Relaxed structures from a DFT study of these cases:
- Hf in place of one Ni atom 0.2 Å below the Al/Ni-terminated NiAl(110) surface
- Hf in place of one Ni atom 2.1 Å below the Al/Ni-terminated NiAl(110) surface
- Hf in place of one Ni atom 4.2 Å below the Al/Ni-terminated NiAl(110) surface

They can include metastable forms, forms that only their symmetry keeps from distorting, and reference structures, such as a clean host or a free molecule. Many lattices were held, and may come from another functional. Learned potentials proposed many of the starting structures, and made any amorphous part.

A slab (36 Al, 1 Hf and 35 Ni atoms), relaxed in rev-vdW-DF2 with the first 24 atoms held:
72
Lattice="8.6358 0 0 -2.8786 8.1419 0 0 0 23.7" pbc="T T F"
Ni 0 0 5.5
Al 6.237 0.678 5.5
Ni 3.838 1.357 5.5
Al 1.439 2.035 5.5
Ni -0.96 2.714 5.5
Al 5.277 3.392 5.5
Ni 2.879 4.071 5.5
Al 0.48 4.75 5.5
Ni -1.919 5.428 5.5
Al 4.318 6.106 5.5
Ni 1.919 6.785 5.5
Al -0.48 7.463 5.5
Al 4.318 0 7.535
Ni 1.919 0.678 7.535
Al -0.48 1.357 7.535
Ni 5.757 2.035 7.535
Al 3.358 2.714 7.535
Ni 0.959 3.392 7.535
Al -1.439 4.071 7.535
Ni 4.798 4.75 7.535
Al 2.399 5.428 7.535
Ni 0 6.106 7.535
Al -2.399 6.785 7.535
Ni 3.838 7.463 7.535
Al 6.24 0.672 9.557
Ni 3.84 1.355 9.562
Al 1.439 2.035 9.581
Ni 7.674 2.716 9.562
Al 5.274 3.399 9.557
Ni 2.868 4.076 9.564
Al 0.477 4.749 9.58
Ni -1.919 5.433 9.562
Al 4.318 6.106 9.561
Ni 1.919 6.78 9.563
Al -0.478 7.464 9.58
Ni -2.869 8.137 9.564
Ni 1.925 0.674 11.642
Al -0.474 1.354 11.585
Ni 5.757 2.035 11.553
Al 3.352 2.717 11.585
Ni 0.952 3.396 11.642
Al -1.435 4.08 11.604
Ni 4.807 4.763 11.59
Al 2.392 5.429 11.615
Ni 0 6.106 11.633
Al -2.393 6.783 11.615
Ni 3.828 7.449 11.59
Al 1.434 8.132 11.604
Ni 8.622 0.017 13.61
Al 6.227 0.68 13.576
Ni 3.823 1.375 13.592
Ni -0.946 2.696 13.592
Al 5.286 3.39 13.576
Ni 2.891 4.053 13.61
Al 4.317 6.106 13.631
Al 1.438 2.035 13.694
Al 0.48 4.759 13.693
Ni -1.898 5.434 13.68
Ni 1.897 6.779 13.68
Al -0.482 7.454 13.693
Ni 5.756 2.036 15.481
Ni 4.871 4.683 15.536
Ni 3.763 7.53 15.536
Ni 1.916 0.613 15.657
Ni 0.962 3.457 15.657
Al 4.375 0.172 15.775
Al -0.477 1.362 15.752
Al 3.354 2.709 15.752
Al 7.138 3.899 15.775
Al 2.605 5.376 15.767
Al 6.029 6.837 15.767
Hf -0.001 6.107 16.212

A slab (36 Al, 1 Hf and 35 Ni atoms), relaxed in rev-vdW-DF2 with the first 24 atoms held:
72
Lattice="8.6358 0 0 -2.8786 8.1419 0 0 0 23.7" pbc="T T F"
Ni 0 0 5.5
Al 6.237 0.678 5.5
Ni 3.838 1.357 5.5
Al 1.439 2.035 5.5
Ni -0.96 2.714 5.5
Al 5.277 3.392 5.5
Ni 2.879 4.071 5.5
Al 0.48 4.75 5.5
Ni -1.919 5.428 5.5
Al 4.318 6.106 5.5
Ni 1.919 6.785 5.5
Al -0.48 7.463 5.5
Al 4.318 0 7.535
Ni 1.919 0.678 7.535
Al -0.48 1.357 7.535
Ni 5.757 2.035 7.535
Al 3.358 2.714 7.535
Ni 0.959 3.392 7.535
Al -1.439 4.071 7.535
Ni 4.798 4.75 7.535
Al 2.399 5.428 7.535
Ni 0 6.106 7.535
Al -2.399 6.785 7.535
Ni 3.838 7.463 7.535
Al 6.239 0.686 9.546
Al -0.481 7.456 9.547
Ni 0 0 9.564
Ni 3.833 1.356 9.558
Al 1.434 2.041 9.574
Ni -0.95 2.723 9.577
Al 5.277 3.395 9.575
Ni 2.879 4.071 9.563
Al 0.48 4.747 9.575
Ni 6.707 5.419 9.577
Al 4.323 6.101 9.574
Ni 1.924 6.786 9.558
Al 4.318 0 11.616
Ni 1.931 0.64 11.561
Al -0.478 1.353 11.598
Ni 5.762 2.007 11.576
Al 3.364 2.693 11.587
Al -1.439 4.071 11.602
Al 2.393 5.449 11.587
Ni -0.005 6.134 11.576
Al -2.4 6.789 11.597
Ni 3.826 7.502 11.561
Ni 0.981 3.408 11.671
Ni 4.777 4.734 11.671
Ni 3.842 1.398 13.641
Al 1.382 1.887 13.604
Al 5.465 3.344 13.629
Al 0.293 4.797 13.628
Al 4.377 6.256 13.604
Ni 1.916 6.744 13.641
Ni 0.001 0 13.664
Al 6.228 0.67 13.673
Ni -0.9 2.66 13.666
Ni 6.657 5.482 13.666
Al -0.47 7.472 13.673
Hf 2.879 4.072 14.056
Ni 1.928 0.737 15.618
Ni 5.764 2.06 15.622
Ni 1.035 3.398 15.636
Ni 4.724 4.745 15.636
Ni -0.004 6.081 15.621
Ni 3.831 7.406 15.618
Al 4.319 0 15.767
Al 8.137 1.323 15.816
Al -1.439 4.071 15.814
Al -2.378 6.819 15.815
Al 3.449 2.537 16.315
Al 2.312 5.605 16.317

A slab (36 Al, 1 Hf and 35 Ni atoms), relaxed in rev-vdW-DF2 with the first 24 atoms held:
72
Lattice="8.6358 0 0 -2.8786 8.1419 0 0 0 23.7" pbc="T T F"
Ni 0 0 5.5
Al 6.237 0.678 5.5
Ni 3.838 1.357 5.5
Al 1.439 2.035 5.5
Ni -0.96 2.714 5.5
Al 5.277 3.392 5.5
Ni 2.879 4.071 5.5
Al 0.48 4.75 5.5
Ni -1.919 5.428 5.5
Al 4.318 6.106 5.5
Ni 1.919 6.785 5.5
Al -0.48 7.463 5.5
Al 4.318 0 7.535
Ni 1.919 0.678 7.535
Al -0.48 1.357 7.535
Ni 5.757 2.035 7.535
Al 3.358 2.714 7.535
Ni 0.959 3.392 7.535
Al -1.439 4.071 7.535
Ni 4.798 4.75 7.535
Al 2.399 5.428 7.535
Ni 0 6.106 7.535
Al -2.399 6.785 7.535
Ni 3.838 7.463 7.535
Ni -0.005 0.037 9.549
Ni 3.839 1.318 9.549
Al 5.305 3.312 9.506
Al 4.286 6.186 9.506
Al 6.234 0.678 9.626
Al 1.451 2.038 9.566
Ni -0.934 2.691 9.553
Ni 2.929 4.089 9.648
Al 0.477 4.749 9.563
Ni 6.661 5.408 9.648
Ni 1.888 6.806 9.554
Al -0.496 7.46 9.566
Al 4.314 0 11.646
Ni 1.913 0.677 11.641
Al 8.147 1.353 11.645
Al 3.306 2.546 11.631
Ni 1.024 3.346 11.631
Al -1.254 4.002 11.622
Al 2.201 5.493 11.623
Ni -0.076 6.149 11.63
Al -2.358 6.949 11.629
Ni 5.761 2.075 11.735
Ni 3.822 7.419 11.734
Hf 4.792 4.748 11.784
Ni 2.922 4.096 13.632
Ni 6.655 5.397 13.633
Ni 8.616 0.025 13.717
Ni 3.84 1.325 13.718
Al 1.44 2.039 13.707
Ni 7.679 2.698 13.7
Al 0.47 4.747 13.691
Ni 1.897 6.796 13.7
Al -0.498 7.454 13.706
Al 6.228 0.675 13.798
Al 5.304 3.282 14.004
Al 4.271 6.21 14.004
Ni 1.91 0.675 15.627
Ni 0.948 3.411 15.621
Ni -0.008 6.082 15.621
Ni 5.77 1.942 15.839
Ni 4.787 4.746 15.809
Ni 3.805 7.55 15.84
Al -0.451 1.378 15.902
Al 3.316 2.707 15.882
Al -1.429 4.073 15.894
Al 2.368 5.42 15.896
Al -2.377 6.785 15.881
Al 1.391 8.114 15.905
